Relaxed surfaces of Zr2CO (R-3m)

Miller indices refer to the conventional cell with roughly a = 3.3 Å, c = 16.2 Å. A slab's termination, or an adsorbate's site, needn't be the most stable one. Unless it was free, the lattice is the bulk crystal's, which may come from another functional.

A (0001) slab (4 C, 4 O and 8 Zr atoms), relaxed in RPBE:
16
Lattice="3.306 0 0 0 5.7261 0 0 0 25.9826" pbc="T T F"
O 0 0.066 7.82
Zr 1.653 4.833 8.848
Zr 0 1.831 8.97
C 0 3.83 10.233
C 1.653 0.942 10.27
Zr 1.653 2.892 11.495
Zr 0 5.701 11.528
O 0 1.941 12.988
O 1.653 4.74 12.994
Zr 1.653 0.979 14.455
Zr 0 3.789 14.488
C 0 0.013 15.713
C 1.653 2.85 15.75
Zr 1.653 4.85 17.012
Zr 0 1.848 17.134
O 1.653 0.888 18.163

A (0001) slab with N added as an adsorbate (8 C, 1 N, 8 O and 16 Zr atoms), relaxed in RPBE with the first 22 atoms held:
33
Lattice="3.306 5.7261 0 -3.306 5.7261 0 0 0 25.9826" pbc="T T F"
O 0 0.066 6.57
O 0 5.793 6.57
Zr -1.653 4.833 7.598
Zr 1.653 4.833 7.598
Zr 0 1.831 7.72
Zr 0 7.557 7.72
C 0 3.83 8.983
C -1.653 6.668 9.02
C 1.653 6.668 9.02
C 0 9.556 8.983
Zr -1.653 2.892 10.245
Zr 1.653 2.892 10.245
Zr 0 5.701 10.278
Zr 0 11.427 10.278
O 0 1.941 11.738
O -1.653 4.74 11.744
O 1.653 4.74 11.744
O 0 7.667 11.738
Zr 0 3.789 13.238
Zr -1.653 6.705 13.205
Zr 1.653 6.705 13.205
Zr 0 9.515 13.238
C 0 11.447 14.412
C 0 5.727 14.47
C -1.643 8.577 14.469
C 1.643 8.577 14.469
Zr 0 7.54 15.82
Zr -1.554 4.8 15.853
Zr 1.554 4.799 15.852
Zr 0 1.943 16.027
N 0 3.836 16.865
O -1.653 6.674 16.882
O 1.654 6.674 16.882
